Relaxed point defects in Lu2Hf2O7 (C2/m)

Each is one defect in a periodic cell, named by the atoms that it adds and removes. Nearby atoms may have rearranged, and its site needn't be the most stable one. Unless it was free, the lattice is the bulk crystal's, which may come from another functional.

One Hf vacancy (Hf11Lu12O42), relaxed in r2SCAN:
65
Lattice="-0.9714 9.2981 5.4227 -0.9714 -9.2981 5.4227 11.1787 13.9471 -5.4056" pbc="T T T"
O 10.559 12.997 -3.512
O 7.169 9.196 -2.544
Hf 8.992 13.9 -2.305
O 9.994 9.236 -1.36
O 10.013 18.772 -1.314
O 8.678 6.392 -1.153
O 5.286 7.564 -1.194
O 8.942 12.345 -1.127
O 9.046 15.517 -1.149
Lu 6.815 12.164 -0.058
Lu 3.453 1.685 0.031
Lu 6.696 6.478 -0.046
Lu 6.895 15.642 -0.016
Lu 10.012 7.487 0.107
Lu 9.975 20.467 0.229
O 8.201 10.923 1.034
O 0.487 1.026 1.091
O 4.625 3.142 1.104
O 4.765 6.381 1.144
O 8.069 7.723 1.14
O 4.859 12.246 1.113
O 8.179 16.942 1.082
O 7.963 20.142 1.123
O 3.6 -0.062 1.317
O 6.886 4.702 1.436
O 3.509 9.334 1.495
O 6.988 13.916 1.452
O 0.043 0.339 2.241
Hf 4.705 4.758 2.228
Hf 8.177 9.369 2.228
Hf 4.705 13.887 2.161
Hf 8.005 18.525 2.268
O 6.335 9.512 2.768
O 2.925 5.048 3.038
Hf 4.21 0.004 3.247
Hf 4.484 9.353 3.248
Hf 7.834 13.978 3.293
Hf 1.001 -4.803 3.388
Hf 1.024 4.911 3.49
O 5.856 4.653 3.922
O 2.328 9.278 3.948
O 5.626 13.957 3.968
O 2.346 0.045 4.174
O 4.416 1.751 4.22
O 4.581 7.694 4.333
O 1.053 -3.165 4.429
O 1.058 3.234 4.45
O 4.367 10.978 4.379
O 7.744 12.341 4.402
O 0.912 -6.405 4.621
O 0.892 6.482 4.803
Lu -0.97 -2.915 5.438
Lu 2.373 -1.714 5.39
Lu 2.416 1.786 5.391
Lu 2.663 7.571 5.378
Lu -0.976 2.964 5.46
Lu 5.739 12.238 5.456
O 3.867 6.177 6.429
O 0.344 -1.604 6.515
O 0.37 1.694 6.535
O -0.916 4.71 7.006
O -0.826 -4.631 7.051
Hf 0.365 0.037 7.589
O 1.865 4.462 8.136
O -1.458 0.033 8.268
